Relaxed surfaces of La3NiIr2 (Cmcm)

Miller indices refer to the conventional cell with roughly a = 4.0 Å, b = 11.2 Å, c = 12.9 Å. A slab's termination, or an adsorbate's site, needn't be the most stable one. Unless it was free, the lattice is the bulk crystal's, which may come from another functional.

A (113) slab (16 Ir, 24 La and 8 Ni atoms), relaxed in r2SCAN:
48
Lattice="5.9763 0 0 -1.8924 16.9524 0 0 0 25.1267" pbc="T T F"
La -0.007 2.431 7.988
La 1.511 8.318 8.101
La 2.855 13.814 8.116
Ir 2.994 16.842 8.115
Ni -0.058 5.625 8.234
Ir 1.599 11.181 8.174
La 4.533 10.408 8.647
La 2.987 4.832 8.659
La -0.103 16.21 8.678
Ir 2.897 1.931 8.833
Ir 4.291 7.526 8.816
Ni -0.106 13.025 8.991
Ni 4.633 3.021 10.538
Ir 1.634 14.228 10.611
Ir 0.251 8.641 10.719
La 2.83 16.933 10.825
La 0.047 5.685 10.876
La 1.586 11.268 10.913
La 1.702 2.288 11.405
La 3.169 7.852 11.425
Ir 3.044 4.893 11.54
La -1.428 13.591 11.482
Ir -0.154 16.263 11.613
Ni 4.668 10.525 11.652
Ni 3.2 0.416 13.474
Ir 0.154 11.631 13.514
Ir 4.824 6.049 13.587
La 1.428 14.303 13.645
La 4.7 3.09 13.701
La 0.19 8.653 13.722
La -1.586 16.626 14.214
La 1.845 5.257 14.25
La 3.147 10.961 14.302
Ir 1.641 2.301 14.408
Ir 4.342 13.667 14.515
Ni 3.236 7.921 14.588
Ni 0.106 14.869 16.136
Ir 3.578 3.416 16.311
Ir -1.005 9.011 16.294
La 0.103 11.684 16.449
La 3.335 0.533 16.48
La 4.882 6.11 16.468
Ni 1.95 5.317 16.892
La 0.382 2.624 17.026
Ir 2.982 11.052 17.012
La 3.121 14.08 17.01
Ir -1.599 16.713 16.952
La 1.9 8.511 17.139

A (117) slab (28 Ir, 42 La and 14 Ni atoms), relaxed in r2SCAN:
84
Lattice="5.9763 0 0 -2.4235 29.3955 0 0 0 27.0707" pbc="T T F"
La -0.241 14.986 8.131
Ir 0.491 0.404 8.227
La 0.783 28.89 8.441
Ir 2.467 14.207 8.64
La 2.395 23.672 8.676
Ni 2.927 9.068 8.782
La -0.131 8.057 8.873
La 1.465 2.675 8.96
Ir -0.305 17.531 9.217
La 2.671 16.727 9.39
Ni -0.702 22.83 9.351
La 4.147 11.373 9.488
Ir 4.4 1.759 9.618
Ir 2.382 26.17 9.622
Ir 1.022 10.256 9.93
La 0.906 20.002 10.049
La -0.651 25.404 10.021
Ni 1.372 5.32 10.247
La 4.372 4.431 10.488
Ir 4.409 14.108 10.578
Ni 3.988 18.894 10.684
La -2.277 28.715 10.717
La 1.291 13.104 10.94
Ir 1.132 22.696 11.029
La 2.803 7.88 11.176
Ir 0.625 27.77 11.183
Ir -0.253 6.836 11.417
La 3.964 21.791 11.625
Ni 0.057 2.146 11.706
La -0.314 16.473 11.786
Ir 2.961 10.705 12.141
La 3.089 1.142 12.151
Ni 2.799 15.492 12.219
La 2.268 25.157 12.247
La -0.108 9.664 12.46
Ir -0.268 19.334 12.618
Ir -0.703 24.262 12.719
La 1.435 4.431 12.909
La 2.638 18.421 13.191
Ir 4.412 3.518 13.268
La 4.29 13.042 13.307
Ni 2.16 28.056 13.294
Ir 1.564 7.206 13.803
Ni 1.393 12.064 13.777
La -0.738 27.078 13.764
La 0.915 21.699 13.88
La 4.542 6.293 14.161
Ir 4.256 15.858 14.352
Ir 3.82 20.786 14.453
La 0.108 1.06 14.611
La 1.284 14.963 14.824
Ir 3.015 0.02 14.93
La 2.887 9.583 14.92
Ni 0.754 24.628 14.851
La 3.867 23.647 15.284
Ni -0.057 8.579 15.364
La -0.411 18.328 15.446
Ir 0.253 3.888 15.654
La 3.173 2.844 15.894
Ir 2.928 12.35 15.887
Ir 2.42 17.424 16.042
La 2.262 27.016 16.13
La -0.146 11.405 16.354
Ni -0.436 21.226 16.387
Ir -0.856 26.012 16.493
La 1.604 6.294 16.582
Ni 4.604 5.405 16.824
La 4.203 14.716 17.049
La 2.647 20.118 17.022
Ir 4.955 0.468 17.141
Ir 1.171 13.95 17.449
Ir 1.576 8.965 17.453
La -0.595 28.747 17.582
Ni 4.254 17.29 17.719
La 0.882 23.392 17.681
Ir 3.858 22.589 17.854
La 4.511 8.049 18.111
La 0.131 2.667 18.198
Ni 3.049 1.656 18.289
La 1.158 16.448 18.395
Ir 1.086 25.913 18.431
La 2.77 11.23 18.63
Ir -0.491 10.32 18.844
La 3.794 25.134 18.94

A (021) slab (12 Ir, 18 La and 6 Ni atoms), relaxed in r2SCAN:
36
Lattice="4.0337 0 0 2.0169 13.7576 0 0 0 29.7729" pbc="T T F"
La 2.017 3.409 8.042
La 4.034 10.668 8.089
Ni 2.017 12.939 8.22
Ir 4.034 1.664 8.584
La 4.034 6.891 9.37
Ir 2.017 9.079 9.441
La 2.017 0.111 10.1
Ir 2.017 11.686 10.375
Ir 2.017 5.24 10.635
La 4.034 3.213 11.194
Ni 2.017 7.679 11.625
La 4.034 9.992 11.721
Ni 2.017 1.514 12.869
La 2.017 12.876 13.135
La 4.034 6.116 13.243
Ir 2.017 4.074 13.582
Ir 4.034 11.177 14.534
La 2.017 9.031 14.807
La 4.034 2.471 14.966
Ir 2.017 0.325 15.239
Ir 4.034 7.428 16.191
La 2.017 5.386 16.53
La 2.017 12.383 16.637
Ni 4.034 9.988 16.904
La 2.017 1.51 18.052
Ni 4.034 3.823 18.148
La 2.017 8.289 18.579
Ir 4.034 6.262 19.138
Ir 2.017 13.574 19.398
La 4.034 11.391 19.673
Ir 4.034 2.423 20.332
La 2.017 4.611 20.403
Ir 2.017 9.838 21.189
Ni 2.017 12.321 21.553
La 2.017 0.834 21.684
La 4.034 8.093 21.73

A (114) slab (20 Ir, 30 La and 10 Ni atoms), relaxed in r2SCAN with the first 22 atoms held:
60
Lattice="5.9763 0 0 -0.5311 19.7056 0 0 0 28.2172" pbc="T T F"
Ir 1.606 12.507 11.871
Ni 4.626 8.72 12.353
La 2.794 15.157 12.383
La 4.544 11.766 12.628
Ni 2.712 18.203 12.658
Ir -0.245 14.416 13.14
La 4.686 1.122 13.283
La -0.2 17.356 13.358
Ir 4.86 4.052 13.562
Ir 1.648 0.239 13.868
La 1.821 3.17 14.148
La 0.2 6.641 14.072
Ir 0.245 9.581 14.291
Ni 3.265 5.794 14.772
La 1.433 12.231 14.802
La 3.182 8.84 15.047
Ni 1.35 15.277 15.078
Ir 4.37 11.49 15.559
La 2.794 17.901 15.702
La 4.415 14.43 15.778
Ir 3.499 1.126 15.982
Ir -0.245 17.018 16.287
Ni 0.25 4.83 8.297
La 1.568 7.169 8.458
La 3.158 3.794 8.61
Ir 1.641 9.958 8.978
Ir 4.345 6.268 9.136
La 2.851 12.525 9.3
La 4.565 9.138 9.354
Ir 2.986 15.481 9.688
La 4.076 17.999 9.937
Ni -0.112 11.602 10.048
La -0.126 14.748 10.211
Ni 4.554 1.248 10.538
Ir 1.015 17.349 10.725
La 0.115 4.052 10.868
La 1.603 0.459 10.955
Ir 0.242 7.001 11.163
Ir 3.015 3.093 11.287
La 1.603 9.556 11.707
La 3.184 6.099 11.753
La 4.814 3.713 16.498
La 0.454 0.244 16.557
Ir 4.863 6.685 16.775
Ni 1.893 2.834 17.15
La 0.147 9.356 17.218
La 1.78 5.912 17.448
Ni 0.113 12.42 17.415
Ir 3.09 8.679 17.791
La 1.447 14.958 18.1
La 3.152 11.497 18.18
Ir 1.67 17.832 18.345
Ir 4.39 14.132 18.494
La 3.459 0.727 18.855
La 4.464 16.943 18.956
Ir 3.486 3.634 19.058
Ni -0.03 19.554 19.188
La 4.69 6.158 19.631
La 0.396 2.912 19.886
Ir 1.436 5.239 20.08

A (120) slab (28 Ir, 42 La and 14 Ni atoms), relaxed in r2SCAN:
84
Lattice="12.5549 0 0 0 13.8447 0 0 0 26.9788" pbc="T T F"
La 3.139 12.333 8.057
La 7.285 12.316 8.066
La 11.547 12.316 8.066
Ni 3.139 1.465 8.638
Ir 7.349 1.569 8.592
Ir 11.483 1.569 8.592
La 9.416 3.465 9.015
Ir 1.068 0.03 9.115
Ir 5.21 0.03 9.115
Ni 9.416 0.188 9.056
La 0.954 3.368 9.202
La 5.324 3.368 9.202
La 7.282 7.081 9.421
La 11.551 7.081 9.421
La 3.139 6.935 9.471
Ni 3.139 9.895 9.943
Ir 7.374 10.067 9.853
Ir 11.458 10.067 9.853
Ni 9.416 8.672 10.527
Ir 1.099 8.405 10.601
Ir 5.178 8.405 10.601
Ir 7.384 4.476 10.986
Ir 11.449 4.476 10.986
La 0.994 11.684 11.024
La 5.284 11.684 11.024
La 9.416 11.832 11.013
La 3.139 0.967 11.244
Ni 3.139 4.125 11.235
La 7.32 1.194 11.305
La 11.512 1.194 11.305
Ni 9.416 3.125 12.176
Ir 1.124 2.833 12.347
Ir 5.154 2.833 12.347
La 9.416 5.98 12.444
La 0.949 5.847 12.457
La 5.328 5.847 12.457
La 3.139 9.063 12.698
La 7.292 9.194 12.701
La 11.54 9.194 12.701
Ir 7.376 12.48 13.047
Ir 11.456 12.48 13.047
Ni 3.139 12.236 13.08
Ir 1.099 10.766 13.932
Ir 5.178 10.766 13.932
Ni 9.416 11.011 13.898
La 1.015 0.208 14.278
La 5.263 0.208 14.278
La 9.416 0.339 14.281
La 3.139 3.422 14.535
La 7.227 3.555 14.522
La 11.606 3.555 14.522
Ir 7.401 6.569 14.631
Ir 11.431 6.569 14.631
Ni 3.139 6.277 14.803
Ni 9.416 5.276 15.744
La 1.043 8.208 15.674
La 5.235 8.208 15.674
La 9.416 8.435 15.734
Ir 1.106 4.926 15.993
Ir 5.171 4.926 15.993
La 3.139 11.414 15.966
La 7.271 11.563 15.955
La 11.561 11.563 15.955
Ir 7.377 0.997 16.378
Ir 11.456 0.997 16.378
Ni 3.139 0.73 16.451
Ni 9.416 13.352 17.036
Ir 1.097 13.18 17.126
Ir 5.181 13.18 17.126
La 9.416 2.467 17.508
La 1.004 2.321 17.558
La 5.273 2.321 17.558
La 7.231 6.034 17.777
La 11.601 6.034 17.777
Ni 3.139 9.214 17.922
Ir 7.345 9.372 17.864
Ir 11.487 9.372 17.864
La 3.139 5.937 17.964
Ni 9.416 7.937 18.341
Ir 1.072 7.833 18.387
Ir 5.205 7.833 18.387
La 1.008 10.931 18.913
La 5.27 10.931 18.913
La 9.416 10.914 18.922

A (110) slab (12 Ir, 18 La and 6 Ni atoms), relaxed in r2SCAN:
36
Lattice="5.9763 0 0 0 12.5549 0 0 0 26.004" pbc="T T F"
La 1.542 3.139 7.918
La 1.402 7.287 7.955
La 1.402 11.545 7.955
Ni 4.693 3.139 9.119
Ir 4.469 7.36 9.105
Ir 4.469 11.472 9.105
Ir 0.333 1.072 9.309
Ir 0.333 5.205 9.309
Ni 0.067 9.416 9.306
La 3.217 0.967 10.55
La 3.217 5.31 10.55
La 3.086 9.416 10.573
La 0.216 3.139 11.586
La 0.054 7.287 11.656
La 0.054 11.545 11.656
Ni 3.291 3.139 12.685
Ir 2.993 7.388 12.746
Ir 2.993 11.444 12.746
Ir 4.875 1.111 13.258
Ir 4.875 5.167 13.258
Ni 4.577 9.416 13.319
La 1.838 1.01 14.348
La 1.838 5.268 14.348
La 1.676 9.416 14.418
La 4.782 3.139 15.431
La 4.652 7.245 15.454
La 4.652 11.588 15.454
Ni 1.826 3.139 16.698
Ir 1.559 7.35 16.695
Ir 1.559 11.483 16.695
Ir 3.4 1.083 16.899
Ir 3.4 5.195 16.899
Ni 3.176 9.416 16.885
La 0.491 1.01 18.049
La 0.491 5.268 18.049
La 0.35 9.416 18.086

A (115) slab (20 Ir, 30 La and 10 Ni atoms), relaxed in r2SCAN:
60
Lattice="5.9763 0 0 0.8302 22.7611 0 0 0 26.8946" pbc="T T F"
Ni 0.252 3.859 8.388
La 3.176 2.823 8.559
La 1.567 6.179 8.799
Ir 4.519 17.751 8.794
La 1.279 16.808 9.125
La 5.557 20.072 9.223
Ir 4.359 5.209 9.392
Ir 1.643 8.853 9.628
La 4.566 8.006 9.933
Ir 2.489 19.252 9.992
La 2.847 11.422 10.089
Ni 4.631 0.147 10.195
La 2.486 22.039 10.523
La 0.122 2.812 10.85
Ni 5.908 10.409 10.769
Ir 2.893 14.103 10.767
Ir 3.04 1.832 11.15
La 5.826 13.4 11.262
La 4.211 16.843 11.339
Ir 0.255 5.707 11.488
Ir 1.156 15.991 11.877
La 3.173 4.753 11.967
Ni 4.12 19.887 11.98
La 1.586 8.188 12.319
La 1.179 18.926 12.526
Ir 1.582 11.076 12.742
Ni 4.687 7.295 12.886
La 5.515 22.347 12.916
La 4.544 10.304 13.37
Ir 2.505 21.489 13.363
Ir 4.832 2.454 13.532
La 2.794 13.638 13.525
La 1.822 1.596 13.979
Ni 2.651 16.648 14.008
Ir 5.756 12.867 14.152
La 0.182 5.017 14.369
La 5.751 15.755 14.576
Ni 3.217 4.056 14.915
La 4.165 19.19 14.928
Ir 6.181 7.952 15.017
Ir 1.106 18.236 15.407
La 3.127 7.099 15.556
La 1.511 10.543 15.632
Ir 4.298 22.111 15.744
La 1.239 21.131 16.045
Ir 4.445 9.84 16.128
Ni 1.43 13.534 16.126
La 4.851 1.903 16.372
Ni 1.877 1.034 16.7
La 4.491 12.521 16.806
Ir 4.849 4.691 16.903
La 2.772 15.936 16.962
Ir 5.694 15.09 17.266
Ir 2.978 18.734 17.502
La 1.78 3.871 17.672
La 6.059 7.135 17.77
Ir 2.819 6.192 18.1
La 5.77 17.764 18.096
La 4.162 21.12 18.336
Ni 1.109 20.084 18.506

A (011) slab (12 Ir, 18 La and 6 Ni atoms), relaxed in r2SCAN:
36
Lattice="4.0337 0 0 0 16.8587 0 0 0 28.2086" pbc="T T F"
La 0 8.9 8.413
Ir 0 14.653 8.464
La 2.017 12.552 8.632
La 2.017 16.235 9.363
Ir 2.017 7.435 9.471
Ni 2.017 4.979 9.665
La 0 2.864 10.127
Ir 0 11.423 10.316
Ni 0 14.003 10.758
La 0 6.369 11.325
La 2.017 9.677 11.53
Ir 2.017 1.41 11.631
Ir 2.017 4.317 12.076
La 2.017 13.043 12.547
La 0 16.327 12.759
Ir 0 11.063 13.5
La 0 3.063 13.747
Ni 0 8.487 13.737
Ni 2.017 0.936 14.471
La 2.017 6.36 14.462
Ir 2.017 15.218 14.709
La 2.017 9.955 15.45
La 0 13.238 15.662
Ir 0 5.106 16.133
Ir 0 8.012 16.578
La 0 16.604 16.679
La 2.017 3.054 16.883
Ni 2.017 12.278 17.451
Ir 2.017 14.859 17.893
La 2.017 6.558 18.082
Ni 0 4.444 18.544
Ir 0 1.988 18.738
La 0 10.046 18.846
La 0 13.73 19.576
Ir 2.017 11.628 19.745
La 2.017 0.523 19.796

A (112) slab (16 Ir, 24 La and 8 Ni atoms), relaxed in r2SCAN:
48
Lattice="5.9763 0 0 2.7226 14.673 0 0 0 29.2035" pbc="T T F"
Ir 6.059 2.702 8.2
La 0.105 0.14 8.551
La 3.126 2.557 8.783
Ir 7.478 12.388 9.286
Ni 5.881 14.402 9.608
La 7.454 9.685 9.688
La 4.51 11.795 9.947
Ni 6.061 7.248 10.268
La 6.09 4.062 10.59
Ir 4.334 9.104 10.556
La 3.057 6.511 10.824
Ir 4.909 1.318 11.008
Ir 3.068 3.681 11.402
La 1.846 0.883 11.92
La 7.528 13.187 11.981
Ir 6.23 10.56 12.306
La 6.052 7.71 12.915
Ni 4.629 12.612 12.875
Ni 4.599 4.991 13.091
La 3.179 9.925 13.1
Ir 3.047 7.016 13.683
La 4.716 2.017 13.807
La 1.705 4.428 14.03
Ir 6.161 14.024 14.461
Ir 1.707 1.566 14.743
La 6.164 11.162 15.174
La 3.153 13.573 15.396
Ir 4.822 8.573 15.52
La 4.69 5.664 16.104
Ni 3.269 10.599 16.113
Ni 3.24 2.978 16.329
La 1.816 7.88 16.289
Ir 1.639 5.029 16.897
La 6.317 2.402 17.223
La 3.3 0.033 17.284
Ir 4.801 11.908 17.802
Ir 2.96 14.271 18.196
La 4.811 9.078 18.379
Ir 3.535 6.486 18.648
La 7.755 11.527 18.613
Ni 1.808 8.341 18.936
La 3.358 3.794 19.257
La 6.391 5.904 19.515
Ni 1.987 1.187 19.595
Ir 6.367 3.201 19.917
La 4.742 13.032 20.42
La 5.041 0.777 20.652
Ir 7.786 12.888 21.004

A (134) slab (20 Ir, 30 La and 10 Ni atoms), relaxed in r2SCAN:
60
Lattice="8.2618 0 0 3.5546 16.6832 0 0 0 25.5956" pbc="T T F"
La 9.233 8.296 7.906
Ir 2.335 10.597 8.066
Ni 10.024 13.023 8.319
La 10.644 15.979 8.29
La 4.391 12.749 8.511
Ir 5.166 15.454 8.834
La 1.225 4.253 8.866
La 3.332 1.123 9.04
Ir 0.592 1.417 9.282
Ni 4.069 4.109 9.336
Ir 2.965 6.452 9.407
La 4.199 9.082 9.415
Ir 7.326 8.853 9.902
La 6.2 6.214 9.952
La 7.341 14.22 10.205
Ni 6.21 11.111 10.338
La 9.338 11.067 10.483
Ir 10.517 13.901 10.571
Ir 9.126 16.422 10.732
La 6.508 2.438 10.761
Ni 1.482 2.298 11.379
Ir 8.385 4.562 11.426
La 9.507 7.285 11.503
La 4.107 15.966 11.463
La 3.366 4.372 11.968
Ir 4.434 7.108 11.982
La 4.26 12.347 12.295
Ni 3.343 9.45 12.39
Ir 7.316 11.991 12.476
La 6.311 9.162 12.684
La 3.704 0.691 12.912
Ir 6.254 14.544 13.119
Ni 6.672 0.402 13.206
La 9.309 14.188 13.301
Ir 5.581 2.744 13.614
La 6.649 5.48 13.628
La 8.77 2.567 14.092
La 9.462 10.569 14.133
Ir 1.63 5.29 14.17
Ni 8.532 7.554 14.217
La 3.507 7.414 14.835
Ir 4.443 10.113 14.863
Ir 3.052 12.634 15.025
La 4.232 15.468 15.113
Ni 7.359 15.425 15.257
La 6.228 12.316 15.391
La 3.815 3.638 15.644
Ir 2.689 1 15.694
La 5.816 0.771 16.18
Ir 7.05 3.4 16.189
Ni 5.946 5.743 16.259
Ir 9.423 8.435 16.313
La 6.683 8.729 16.555
La 8.79 5.599 16.729
Ir 8.403 11.081 16.761
La 9.178 13.787 17.085
La 2.926 10.556 17.306
Ni 3.545 13.512 17.276
Ir 11.234 15.938 17.53
La 0.782 1.556 17.689

A (101) slab (24 Ir, 36 La and 12 Ni atoms), relaxed in r2SCAN:
72
Lattice="11.2513 0 0 0 13.187 0 0 0 26.5581" pbc="T T F"
La 9.729 6.529 8.008
La 7.148 13.123 8.008
Ir 6.845 6.343 8.233
Ir 10.032 12.937 8.233
La 1.868 4.296 8.493
La 3.758 10.889 8.493
Ni 5.207 4.356 8.68
Ni 0.418 10.95 8.68
Ir 6.523 2.218 9.23
La 9.597 2.224 9.197
La 7.28 8.818 9.197
Ir 10.354 8.812 9.23
Ir 4.576 0.007 9.635
Ir 1.05 6.601 9.635
La 1.401 0.245 9.698
La 4.225 6.838 9.698
Ni 10.533 4.806 10.306
Ni 6.344 11.399 10.306
La 7.331 4.86 10.525
La 9.546 11.454 10.525
Ir 1.02 2.868 10.733
Ir 4.605 9.461 10.733
La 4.138 2.728 10.94
La 1.487 9.322 10.94
La 7.139 0.92 11.763
Ir 10.272 0.9 11.834
Ir 6.605 7.494 11.834
La 9.738 7.514 11.763
La 1.672 5.411 12.206
La 3.954 12.005 12.206
Ni 4.918 5.472 12.294
Ni 0.708 12.066 12.294
La 9.734 3.425 13.056
Ir 6.608 3.549 13.057
La 7.143 10.018 13.056
Ir 10.269 10.143 13.057
Ir 4.643 1.386 13.501
La 1.517 1.511 13.502
Ir 0.982 7.98 13.501
La 4.108 8.104 13.502
Ni 10.543 6.057 14.264
Ni 6.334 12.65 14.264
La 7.297 6.117 14.352
La 9.58 12.711 14.352
Ir 0.979 4.035 14.724
Ir 4.647 10.628 14.724
La 4.112 4.015 14.795
La 1.514 10.609 14.795
La 7.113 2.207 15.618
La 9.764 8.801 15.618
Ir 10.231 2.068 15.825
Ir 6.646 8.661 15.825
La 3.92 0.075 16.034
La 1.706 6.669 16.034
Ni 0.718 0.13 16.252
Ni 4.908 6.723 16.252
La 9.851 4.691 16.86
Ir 6.675 4.928 16.923
La 7.026 11.284 16.86
Ir 10.202 11.522 16.923
Ir 4.728 2.717 17.329
Ir 0.898 9.311 17.329
La 1.654 2.711 17.361
La 3.971 9.304 17.361
Ni 6.044 0.579 17.878
Ni 10.833 7.173 17.878
La 9.383 0.639 18.065
La 7.494 7.233 18.065
Ir 1.219 5.186 18.325
Ir 4.406 11.779 18.325
La 4.103 5 18.551
La 1.523 11.593 18.551
